Relaxed structures from a DFT study of Cl at the Σ5 (001) twist grain boundary in fcc Rh

They can include metastable forms and reference structures, such as a clean host or a free molecule. Learned potentials proposed many of the starting structures, and made any amorphous part.

A periodic cell (ClRh149), relaxed in r2SCAN with the first 20 atoms held:
150
Lattice="6.0093 6.0093 0 -6.0093 6.0093 0 -1.7949 2.9904 29.013" pbc="T T T"
Rh 1.199 3.612 0.053
Rh 1.199 9.621 0.053
Rh -1.803 6.61 1.849
Rh 4.206 6.611 1.849
Rh 0.623 1.818 2.097
Rh -0.586 4.186 2.097
Rh -4.228 5.393 2.096
Rh 1.781 5.392 2.096
Rh 0.623 7.827 2.097
Rh -3.02 9.035 2.098
Rh 2.989 9.035 2.098
Rh -0.586 10.195 2.097
Rh -1.814 4.178 28.816
Rh -4.18 5.386 28.814
Rh -3.021 7.82 28.818
Rh 2.988 7.82 28.818
Rh -5.389 9.029 28.817
Rh 0.62 9.029 28.817
Rh -1.814 10.187 28.816
Rh -4.18 11.394 28.814
Rh -1.208 2.394 3.911
Rh -2.403 4.824 3.913
Rh 3.607 4.825 3.913
Rh -0.016 6.015 3.913
Rh -3.597 7.209 3.913
Rh 2.413 7.209 3.913
Rh -1.209 8.403 3.911
Rh -0.014 12.024 3.914
Rh 1.2 3.609 3.952
Rh 1.2 9.617 3.951
Rh 0.594 1.801 5.822
Rh -0.613 4.215 5.822
Rh -4.208 5.421 5.827
Rh 1.8 5.422 5.826
Rh -1.807 6.616 5.823
Rh 4.203 6.614 5.824
Rh 0.594 7.81 5.823
Rh -3.003 9.018 5.823
Rh 3.007 9.017 5.823
Rh -0.613 10.222 5.824
Rh -1.203 2.412 7.719
Rh 1.187 3.615 7.723
Rh -2.415 4.813 7.717
Rh -0.007 6.018 7.722
Rh -3.609 7.226 7.724
Rh 2.404 7.224 7.721
Rh -1.206 8.42 7.725
Rh 1.193 9.619 7.723
Rh -2.42 10.82 7.719
Rh -0.007 12.027 7.721
Rh -0.608 4.227 9.626
Rh -4.219 5.42 9.615
Rh 1.788 5.418 9.623
Rh -1.817 6.61 9.621
Rh 4.197 6.614 9.613
Rh -5.414 7.826 9.625
Rh 0.599 7.819 9.622
Rh -3.024 9.029 9.621
Rh 2.993 9.03 9.62
Rh -0.604 10.234 9.614
Rh -1.208 2.435 11.504
Rh 1.192 3.627 11.547
Rh -2.43 4.823 11.529
Rh -0.011 6.022 11.536
Rh -3.63 7.209 11.525
Rh 2.394 7.216 11.51
Rh -1.217 8.429 11.488
Rh 1.194 9.638 11.527
Rh -2.413 10.833 11.513
Rh 0.007 12.025 11.525
Rh -1.816 6.651 13.345
Rh 4.248 6.654 13.341
Rh -2.989 8.996 13.348
Rh -0.746 4.168 13.44
Rh -5.423 7.837 13.36
Rh 0.554 7.862 13.357
Rh 2.973 8.984 13.353
Rh -0.633 10.221 13.359
Rh 1.925 5.488 13.475
Rh -4.223 5.409 13.6
Cl 0.48 4.883 15.195
Rh -1.211 2.312 15.441
Rh -1.204 8.386 15.412
Rh -2.423 5.959 15.642
Rh -4.783 7.176 15.657
Rh 1.249 7.207 15.665
Rh -3.581 9.589 15.697
Rh 2.407 9.602 15.674
Rh 0.035 10.804 15.664
Rh -2.385 11.963 15.657
Rh -1.778 4.178 17.474
Rh -4.19 5.384 17.52
Rh -0.604 6.606 17.505
Rh -2.975 7.781 17.482
Rh 3.047 7.797 17.491
Rh -5.42 8.966 17.509
Rh 0.605 8.984 17.485
Rh -1.774 10.177 17.501
Rh -0.588 12.605 17.488
Rh 1.834 5.395 17.566
Rh -1.184 2.387 19.399
Rh -0.002 4.783 19.377
Rh -2.377 5.987 19.39
Rh -4.789 7.183 19.407
Rh 1.213 7.195 19.395
Rh -1.187 8.395 19.402
Rh -3.594 9.58 19.393
Rh 2.418 9.585 19.395
Rh 0.01 10.793 19.403
Rh -2.375 12.004 19.401
Rh -1.797 4.188 21.294
Rh -4.196 5.4 21.29
Rh 1.815 5.388 21.294
Rh -0.583 6.591 21.298
Rh -2.991 7.786 21.297
Rh 3.016 7.786 21.294
Rh -5.398 9 21.292
Rh 0.625 9.001 21.29
Rh -1.791 10.184 21.287
Rh -0.595 12.599 21.295
Rh 0.016 4.79 23.192
Rh -2.393 5.987 23.194
Rh -4.798 7.203 23.196
Rh 1.212 7.2 23.193
Rh -7.208 8.395 23.189
Rh -1.196 8.396 23.19
Rh -3.594 9.597 23.189
Rh 2.413 9.6 23.191
Rh 0.015 10.802 23.194
Rh -2.394 11.994 23.194
Rh -1.786 4.195 25.087
Rh -4.201 5.403 25.089
Rh -0.591 6.597 25.086
Rh -2.994 7.791 25.091
Rh 3.014 7.791 25.093
Rh -5.409 8.998 25.09
Rh 0.602 8.999 25.089
Rh -1.784 10.204 25.089
Rh -4.2 11.41 25.088
Rh -0.595 12.606 25.086
Rh 0.002 4.81 27.001
Rh -2.384 6.003 27
Rh -4.813 7.197 26.999
Rh 1.194 7.196 27.002
Rh -7.2 8.389 27.002
Rh -1.192 8.389 27
Rh -3.599 9.605 26.963
Rh 2.41 9.604 26.962
Rh 0.003 10.82 27.002
Rh -2.385 12.013 26.999

A periodic cell (ClRh149), relaxed in r2SCAN with the first 20 atoms held:
150
Lattice="6.0093 6.0093 0 -6.0093 6.0093 0 -1.7949 2.9904 29.013" pbc="T T T"
Rh 1.199 3.612 0.053
Rh 1.199 9.621 0.053
Rh -1.803 6.61 1.849
Rh 4.206 6.611 1.849
Rh 0.623 1.818 2.097
Rh -0.586 4.186 2.097
Rh -4.228 5.393 2.096
Rh 1.781 5.392 2.096
Rh 0.623 7.827 2.097
Rh -3.02 9.035 2.098
Rh 2.989 9.035 2.098
Rh -0.586 10.195 2.097
Rh -1.814 4.178 28.816
Rh -4.18 5.386 28.814
Rh -3.021 7.82 28.818
Rh 2.988 7.82 28.818
Rh -5.389 9.029 28.817
Rh 0.62 9.029 28.817
Rh -1.814 10.187 28.816
Rh -4.18 11.394 28.814
Rh -1.212 2.394 3.912
Rh 1.2 3.608 3.948
Rh -2.404 4.825 3.914
Rh 3.607 4.823 3.915
Rh -0.016 6.013 3.915
Rh -3.597 7.209 3.914
Rh 2.411 7.207 3.914
Rh -1.208 8.402 3.912
Rh 1.2 9.618 3.948
Rh -0.015 12.026 3.914
Rh 0.593 1.8 5.824
Rh -0.617 4.211 5.822
Rh -4.211 5.423 5.826
Rh 1.798 5.419 5.828
Rh -1.807 6.613 5.824
Rh 4.2 6.614 5.825
Rh 0.595 7.809 5.82
Rh -3.001 9.016 5.822
Rh 3.005 9.018 5.824
Rh -0.615 10.222 5.823
Rh -1.207 2.41 7.719
Rh 1.187 3.611 7.722
Rh -2.431 4.813 7.727
Rh -0.011 6.004 7.724
Rh -3.607 7.235 7.725
Rh 2.4 7.222 7.723
Rh -1.194 8.418 7.724
Rh 1.187 9.622 7.721
Rh -2.419 10.817 7.721
Rh -0.009 12.025 7.721
Rh -0.607 4.229 9.617
Rh -4.212 5.417 9.615
Rh 1.796 5.42 9.62
Rh -1.818 6.616 9.609
Rh 4.191 6.604 9.635
Rh -5.414 7.816 9.624
Rh 0.584 7.824 9.613
Rh -3.024 9.023 9.621
Rh 2.981 9.02 9.624
Rh -0.614 10.237 9.627
Rh -1.206 2.428 11.45
Rh 1.198 3.641 11.527
Rh -2.428 4.832 11.514
Rh -0.004 6.019 11.527
Rh -3.625 7.209 11.531
Rh 2.368 7.191 11.506
Rh -1.216 8.423 11.495
Rh 1.181 9.639 11.536
Rh -2.421 10.837 11.542
Rh 0.005 12.012 11.511
Rh -5.4 7.853 13.349
Rh -3.004 9.013 13.343
Rh 2.989 9.034 13.319
Rh -0.644 4.219 13.358
Rh -1.808 6.639 13.352
Rh 0.575 7.834 13.358
Rh -0.639 10.193 13.371
Rh -4.22 5.399 13.604
Rh 1.719 5.394 13.572
Cl 4.292 7.083 13.823
Rh -1.195 8.387 15.414
Rh -1.117 2.518 15.541
Rh -2.438 11.864 15.574
Rh 0.049 4.84 15.677
Rh -2.392 5.967 15.657
Rh -4.753 7.156 15.657
Rh 1.233 7.186 15.653
Rh -3.632 9.574 15.662
Rh 2.391 9.623 15.668
Rh 0.046 10.796 15.671
Rh -1.783 4.186 17.502
Rh -4.184 5.386 17.527
Rh 1.84 5.395 17.512
Rh -0.59 6.609 17.489
Rh -2.975 7.796 17.491
Rh 3.031 7.793 17.47
Rh -5.395 8.994 17.507
Rh 0.606 8.98 17.491
Rh -1.782 10.177 17.484
Rh -0.583 12.6 17.477
Rh -1.187 2.379 19.395
Rh 0.008 4.789 19.399
Rh -2.379 5.999 19.402
Rh -4.794 7.199 19.396
Rh 1.221 7.196 19.393
Rh -1.184 8.392 19.403
Rh -3.584 9.594 19.397
Rh 2.424 9.586 19.395
Rh 0.004 10.795 19.391
Rh -2.377 12.005 19.391
Rh -1.793 4.189 21.294
Rh -4.193 5.389 21.289
Rh 1.818 5.393 21.294
Rh -0.581 6.595 21.297
Rh -2.995 7.793 21.294
Rh 3.02 7.788 21.294
Rh -5.396 9.004 21.293
Rh 0.615 9.002 21.291
Rh -1.791 10.203 21.296
Rh -0.58 12.604 21.297
Rh 0.016 4.794 23.193
Rh -2.393 5.99 23.193
Rh -4.796 7.202 23.194
Rh 1.213 7.203 23.194
Rh -7.205 8.398 23.189
Rh -1.196 8.4 23.19
Rh -3.594 9.6 23.19
Rh 2.416 9.599 23.19
Rh 0.019 10.803 23.194
Rh -2.391 11.999 23.195
Rh -1.784 4.196 25.089
Rh -4.199 5.404 25.089
Rh -0.593 6.599 25.087
Rh -2.994 7.792 25.087
Rh 3.016 7.793 25.088
Rh -5.407 9 25.09
Rh 0.603 8.999 25.09
Rh -1.785 10.205 25.089
Rh -4.199 11.414 25.089
Rh -0.592 12.608 25.087
Rh 0.003 4.811 27.001
Rh -2.384 6.004 27
Rh -4.814 7.197 27.001
Rh 1.195 7.198 27
Rh -7.201 8.39 27.003
Rh -1.191 8.39 27.002
Rh -3.598 9.605 26.962
Rh 2.411 9.606 26.962
Rh 0.004 10.82 27.001
Rh -2.384 12.014 27

A periodic cell (ClRh149), relaxed in r2SCAN with the first 20 atoms held:
150
Lattice="6.0093 6.0093 0 -6.0093 6.0093 0 -1.7949 2.9904 29.013" pbc="T T T"
Rh 1.199 3.612 0.053
Rh 1.199 9.621 0.053
Rh -1.803 6.61 1.849
Rh 4.206 6.611 1.849
Rh 0.623 1.818 2.097
Rh -0.586 4.186 2.097
Rh -4.228 5.393 2.096
Rh 1.781 5.392 2.096
Rh 0.623 7.827 2.097
Rh -3.02 9.035 2.098
Rh 2.989 9.035 2.098
Rh -0.586 10.195 2.097
Rh -1.814 4.178 28.816
Rh -4.18 5.386 28.814
Rh -3.021 7.82 28.818
Rh 2.988 7.82 28.818
Rh -5.389 9.029 28.817
Rh 0.62 9.029 28.817
Rh -1.814 10.187 28.816
Rh -4.18 11.394 28.814
Rh -1.203 2.394 3.912
Rh -2.397 4.824 3.912
Rh 3.611 4.824 3.912
Rh -0.009 6.015 3.914
Rh -3.592 7.208 3.914
Rh 2.418 7.209 3.913
Rh -1.203 8.402 3.911
Rh -0.01 12.024 3.914
Rh 1.206 3.608 3.951
Rh 1.205 9.618 3.951
Rh 0.604 1.799 5.824
Rh -0.602 4.214 5.824
Rh -4.198 5.42 5.827
Rh 1.812 5.42 5.827
Rh -1.797 6.614 5.823
Rh 4.212 6.615 5.823
Rh 0.606 7.809 5.822
Rh -2.992 9.015 5.822
Rh 3.019 9.017 5.823
Rh -0.603 10.223 5.823
Rh -1.189 2.414 7.725
Rh 1.205 3.615 7.723
Rh -2.401 4.811 7.723
Rh 0.009 6.018 7.721
Rh -3.591 7.223 7.722
Rh 2.419 7.223 7.722
Rh -1.187 8.42 7.72
Rh 1.207 9.62 7.721
Rh -2.403 10.817 7.721
Rh 0.004 12.021 7.721
Rh -0.588 4.225 9.621
Rh -4.196 5.421 9.615
Rh 1.811 5.424 9.624
Rh -1.789 6.616 9.621
Rh 4.214 6.612 9.617
Rh -5.391 7.813 9.614
Rh 0.621 7.817 9.627
Rh -3 9.024 9.619
Rh 3.003 9.028 9.626
Rh -0.586 10.228 9.62
Rh -1.187 2.416 11.488
Rh 1.217 3.616 11.514
Rh -2.403 4.833 11.524
Rh 0.021 6.02 11.545
Rh -3.6 7.202 11.525
Rh 2.414 7.221 11.537
Rh -1.17 8.418 11.506
Rh 1.217 9.644 11.533
Rh -2.395 10.827 11.51
Rh 0.024 12.028 11.524
Rh -0.619 4.19 13.347
Rh -2.96 8.971 13.341
Rh 3.048 9.027 13.345
Rh -1.777 6.625 13.359
Rh 4.252 6.657 13.354
Rh -5.404 7.845 13.36
Rh 0.56 7.958 13.445
Rh -0.631 10.25 13.353
Rh 1.88 5.284 13.474
Rh -4.204 5.424 13.602
Cl 1.296 6.732 15.195
Rh -1.214 2.403 15.411
Rh -1.286 8.42 15.444
Rh 2.365 9.626 15.645
Rh -0.014 4.78 15.694
Rh -2.429 5.978 15.656
Rh -4.81 7.173 15.663
Rh -3.651 9.595 15.659
Rh 0.001 10.809 15.673
Rh -2.394 11.971 15.666
Rh -1.822 4.173 17.481
Rh -4.219 5.388 17.52
Rh -0.636 6.62 17.509
Rh -3.007 7.796 17.488
Rh 3.012 7.811 17.505
Rh -5.434 8.981 17.501
Rh 0.583 8.984 17.474
Rh -1.807 10.171 17.49
Rh -0.62 12.612 17.485
Rh 1.802 5.374 17.567
Rh -1.205 2.387 19.403
Rh -0.025 4.793 19.394
Rh -2.42 5.989 19.404
Rh -4.821 7.195 19.404
Rh 1.189 7.207 19.38
Rh -1.206 8.393 19.399
Rh -3.609 9.583 19.4
Rh 2.393 9.585 19.39
Rh -0.02 10.8 19.396
Rh -2.408 12.005 19.394
Rh -1.816 4.19 21.296
Rh -4.204 5.394 21.29
Rh 1.793 5.394 21.295
Rh -0.604 6.597 21.296
Rh -3.014 7.802 21.291
Rh 2.997 7.79 21.294
Rh -5.429 9 21.287
Rh 0.592 9.005 21.294
Rh -1.816 10.201 21.295
Rh -0.602 12.593 21.294
Rh 0 4.792 23.192
Rh -2.406 5.99 23.196
Rh -4.811 7.205 23.194
Rh 1.195 7.203 23.192
Rh -7.223 8.397 23.19
Rh -1.214 8.4 23.189
Rh -3.612 9.602 23.191
Rh 2.398 9.601 23.191
Rh 0.002 10.804 23.194
Rh -2.408 12 23.193
Rh -1.795 4.196 25.093
Rh -4.21 5.405 25.089
Rh -0.604 6.6 25.086
Rh -3.005 7.794 25.087
Rh 3.005 7.791 25.087
Rh -5.419 8.999 25.09
Rh 0.592 9 25.088
Rh -1.796 10.206 25.094
Rh -4.213 11.413 25.089
Rh -0.603 12.608 25.087
Rh -0.002 4.812 27.002
Rh -2.39 6.004 26.999
Rh -4.82 7.198 27.002
Rh 1.189 7.198 27.001
Rh -7.207 8.39 27.001
Rh -1.197 8.389 27.002
Rh -3.604 9.605 26.962
Rh 2.404 9.605 26.963
Rh -0.002 10.821 26.999
Rh -2.39 12.014 27

A periodic cell (ClRh149), relaxed in r2SCAN with the first 20 atoms held:
150
Lattice="6.0093 6.0093 0 -6.0093 6.0093 0 -1.7949 2.9904 29.013" pbc="T T T"
Rh 1.199 3.612 0.053
Rh 1.199 9.621 0.053
Rh -1.803 6.61 1.849
Rh 4.206 6.611 1.849
Rh 0.623 1.818 2.097
Rh -0.586 4.186 2.097
Rh -4.228 5.393 2.096
Rh 1.781 5.392 2.096
Rh 0.623 7.827 2.097
Rh -3.02 9.035 2.098
Rh 2.989 9.035 2.098
Rh -0.586 10.195 2.097
Rh -1.814 4.178 28.816
Rh -4.18 5.386 28.814
Rh -3.021 7.82 28.818
Rh 2.988 7.82 28.818
Rh -5.389 9.029 28.817
Rh 0.62 9.029 28.817
Rh -1.814 10.187 28.816
Rh -4.18 11.394 28.814
Rh -1.208 2.388 3.911
Rh -2.403 4.818 3.914
Rh 3.606 4.819 3.913
Rh -0.015 6.011 3.912
Rh -3.596 7.204 3.913
Rh 2.412 7.204 3.914
Rh -1.208 8.399 3.911
Rh -0.016 12.02 3.913
Rh 1.2 3.604 3.951
Rh 1.201 9.614 3.951
Rh 0.593 1.791 5.823
Rh -0.613 4.204 5.822
Rh -4.209 5.413 5.827
Rh 1.8 5.412 5.827
Rh -1.807 6.605 5.824
Rh 4.201 6.605 5.825
Rh 0.595 7.801 5.823
Rh -3.002 9.008 5.822
Rh 3.008 9.008 5.824
Rh -0.614 10.213 5.822
Rh -1.202 2.394 7.724
Rh 1.188 3.601 7.724
Rh -2.413 4.801 7.72
Rh -0.007 6.004 7.721
Rh -3.61 7.214 7.719
Rh 2.402 7.21 7.72
Rh -1.204 8.407 7.719
Rh 1.188 9.61 7.724
Rh -2.418 10.804 7.72
Rh -0.009 12.011 7.723
Rh -0.608 4.207 9.622
Rh -4.217 5.399 9.615
Rh 1.796 5.396 9.623
Rh -1.817 6.6 9.615
Rh 4.192 6.593 9.616
Rh -5.406 7.801 9.626
Rh 0.599 7.804 9.618
Rh -3.024 9.011 9.626
Rh 2.988 9.014 9.614
Rh -0.615 10.212 9.626
Rh -1.219 2.392 11.488
Rh 1.192 3.596 11.54
Rh -2.424 4.802 11.524
Rh -0.006 6.003 11.511
Rh -3.62 7.183 11.529
Rh 2.39 7.201 11.512
Rh -1.235 8.41 11.505
Rh 1.198 9.625 11.527
Rh -2.422 10.81 11.545
Rh 0.002 11.998 11.524
Rh 4.225 6.629 13.348
Rh -5.449 7.802 13.346
Rh 0.559 7.858 13.343
Rh -0.648 4.162 13.354
Rh -1.772 6.58 13.354
Rh -2.961 8.871 13.441
Rh 3.002 8.984 13.358
Rh -0.625 10.204 13.358
Rh 1.727 5.533 13.474
Rh -4.207 5.392 13.602
Cl -3.7 10.088 15.194
Rh -1.183 2.389 15.411
Rh -1.114 8.391 15.444
Rh -4.766 7.182 15.643
Rh -0.005 4.84 15.67
Rh -2.399 6.001 15.671
Rh 1.25 7.216 15.657
Rh 2.41 9.636 15.665
Rh 0.031 10.832 15.658
Rh -2.383 12.032 15.694
Rh -1.78 4.199 17.486
Rh -4.189 5.412 17.52
Rh -0.593 6.64 17.491
Rh -2.981 7.827 17.472
Rh 3.037 7.83 17.5
Rh -5.41 8.999 17.505
Rh 0.609 9.014 17.488
Rh -1.763 10.19 17.509
Rh -0.577 12.637 17.481
Rh 1.809 5.428 17.567
Rh -1.191 2.405 19.403
Rh 0.009 4.807 19.393
Rh -2.379 6.012 19.396
Rh -4.791 7.225 19.392
Rh 1.211 7.227 19.402
Rh -1.19 8.417 19.398
Rh -3.587 9.602 19.378
Rh 2.422 9.615 19.403
Rh 0.02 10.822 19.404
Rh -2.374 12.019 19.394
Rh -1.795 4.219 21.29
Rh -4.203 5.409 21.29
Rh 1.819 5.409 21.295
Rh -0.582 6.61 21.3
Rh -2.991 7.806 21.294
Rh 3.03 7.81 21.287
Rh -5.395 9.02 21.294
Rh 0.616 9.009 21.292
Rh -1.793 10.214 21.291
Rh -0.581 12.622 21.301
Rh 0.017 4.806 23.192
Rh -2.393 6.002 23.194
Rh -4.796 7.216 23.194
Rh 1.215 7.215 23.194
Rh -7.205 8.414 23.19
Rh -1.195 8.41 23.189
Rh -3.593 9.614 23.189
Rh 2.413 9.612 23.19
Rh 0.015 10.816 23.196
Rh -2.391 12.013 23.192
Rh -1.786 4.205 25.089
Rh -4.2 5.413 25.09
Rh -0.592 6.607 25.092
Rh -2.994 7.802 25.086
Rh 3.017 7.803 25.088
Rh -5.407 9.011 25.088
Rh 0.603 9.008 25.088
Rh -1.785 10.213 25.089
Rh -4.198 11.423 25.089
Rh -0.593 12.617 25.09
Rh 0.003 4.815 27.002
Rh -2.384 6.009 26.999
Rh -4.813 7.203 27.001
Rh 1.195 7.202 27
Rh -7.2 8.394 27.001
Rh -1.192 8.395 27.002
Rh -3.599 9.61 26.962
Rh 2.41 9.609 26.964
Rh 0.003 10.825 27.001
Rh -2.384 12.018 27.001

A periodic cell (ClRh149), relaxed in r2SCAN with the first 20 atoms held:
150
Lattice="6.0093 6.0093 0 -6.0093 6.0093 0 -1.7949 2.9904 29.013" pbc="T T T"
Rh 1.199 3.612 0.053
Rh 1.199 9.621 0.053
Rh -1.803 6.61 1.849
Rh 4.206 6.611 1.849
Rh 0.623 1.818 2.097
Rh -0.586 4.186 2.097
Rh -4.228 5.393 2.096
Rh 1.781 5.392 2.096
Rh 0.623 7.827 2.097
Rh -3.02 9.035 2.098
Rh 2.989 9.035 2.098
Rh -0.586 10.195 2.097
Rh -1.814 4.178 28.816
Rh -4.18 5.386 28.814
Rh -3.021 7.82 28.818
Rh 2.988 7.82 28.818
Rh -5.389 9.029 28.817
Rh 0.62 9.029 28.817
Rh -1.814 10.187 28.816
Rh -4.18 11.394 28.814
Rh -1.204 2.393 3.912
Rh -2.397 4.823 3.914
Rh 3.609 4.825 3.914
Rh -0.012 6.016 3.908
Rh -3.59 7.209 3.914
Rh 2.416 7.209 3.915
Rh -1.203 8.406 3.912
Rh -0.01 12.024 3.911
Rh 1.204 3.607 3.953
Rh 1.206 9.619 3.951
Rh 0.604 1.801 5.823
Rh -0.605 4.212 5.822
Rh -4.197 5.422 5.827
Rh 1.808 5.422 5.828
Rh -1.798 6.615 5.824
Rh 4.211 6.613 5.821
Rh 0.603 7.811 5.822
Rh -2.992 9.018 5.824
Rh 3.015 9.015 5.822
Rh -0.603 10.223 5.824
Rh -1.19 2.401 7.725
Rh 1.201 3.614 7.724
Rh -2.392 4.809 7.724
Rh 0.005 6.017 7.72
Rh -3.593 7.225 7.721
Rh 2.404 7.226 7.723
Rh -1.189 8.423 7.719
Rh 1.206 9.635 7.731
Rh -2.405 10.82 7.722
Rh 0.007 12.026 7.717
Rh -0.594 4.225 9.622
Rh -4.2 5.414 9.616
Rh 1.813 5.414 9.62
Rh -1.798 6.614 9.619
Rh 4.218 6.626 9.607
Rh -5.388 7.822 9.627
Rh 0.623 7.815 9.617
Rh -3.01 9.027 9.64
Rh 3.01 9.027 9.614
Rh -0.597 10.239 9.624
Rh -1.178 8.414 11.449
Rh -1.193 2.414 11.495
Rh 1.222 3.622 11.543
Rh -2.403 4.826 11.53
Rh 0.036 6.013 11.524
Rh -3.614 7.202 11.51
Rh 2.411 7.212 11.526
Rh 1.226 9.642 11.518
Rh -2.42 10.853 11.507
Rh 0.023 12.039 11.534
Rh -0.602 4.206 13.342
Rh -0.581 10.23 13.324
Rh -1.763 6.6 13.35
Rh 4.225 6.635 13.359
Rh -5.433 7.85 13.373
Rh 0.614 7.856 13.357
Rh 3.034 9.015 13.352
Rh -4.215 5.421 13.602
Rh 1.787 5.49 13.574
Cl -2.529 8.918 13.818
Rh -1.218 2.394 15.412
Rh -1.078 8.329 15.538
Rh -3.748 9.65 15.574
Rh -0.031 4.83 15.662
Rh -2.449 5.953 15.662
Rh -4.817 7.162 15.668
Rh 1.248 7.161 15.672
Rh 2.372 9.604 15.656
Rh 0.018 10.829 15.671
Rh -2.415 11.985 15.659
Rh -1.81 4.174 17.49
Rh -4.218 5.385 17.528
Rh 1.8 5.368 17.51
Rh -0.608 6.597 17.502
Rh -3.014 7.794 17.478
Rh 3.014 7.801 17.489
Rh -5.434 8.991 17.486
Rh 0.592 8.99 17.503
Rh -1.81 10.185 17.47
Rh -0.622 12.615 17.49
Rh -1.21 2.385 19.403
Rh -0.012 4.785 19.397
Rh -2.402 5.995 19.395
Rh -4.818 7.204 19.392
Rh 1.195 7.199 19.4
Rh -1.212 8.396 19.396
Rh -3.609 9.586 19.391
Rh 2.404 9.588 19.402
Rh -0.018 10.795 19.396
Rh -2.408 11.998 19.39
Rh -1.809 4.194 21.294
Rh -4.215 5.394 21.289
Rh 1.798 5.392 21.294
Rh -0.599 6.594 21.298
Rh -3.008 7.789 21.292
Rh 3 7.789 21.293
Rh -5.411 9 21.296
Rh 0.593 9.003 21.294
Rh -1.814 10.199 21.293
Rh -0.602 12.602 21.295
Rh 0.003 4.794 23.193
Rh -2.406 5.99 23.194
Rh -4.811 7.202 23.193
Rh 1.199 7.204 23.194
Rh -7.22 8.399 23.189
Rh -1.211 8.398 23.19
Rh -3.608 9.6 23.191
Rh 2.401 9.601 23.189
Rh 0.002 10.802 23.192
Rh -2.406 11.999 23.194
Rh -1.795 4.196 25.089
Rh -4.21 5.404 25.089
Rh -0.602 6.599 25.088
Rh -3.004 7.793 25.088
Rh 3.007 7.793 25.087
Rh -5.417 9 25.09
Rh 0.593 8.999 25.089
Rh -1.794 10.205 25.09
Rh -4.209 11.414 25.09
Rh -0.602 12.608 25.088
Rh -0.002 4.812 27.001
Rh -2.389 6.004 26.999
Rh -4.819 7.197 27.001
Rh 1.19 7.197 27.001
Rh -7.206 8.391 27.003
Rh -1.196 8.39 27.002
Rh -3.603 9.605 26.962
Rh 2.406 9.605 26.963
Rh -0.001 10.821 27.001
Rh -2.389 12.014 27
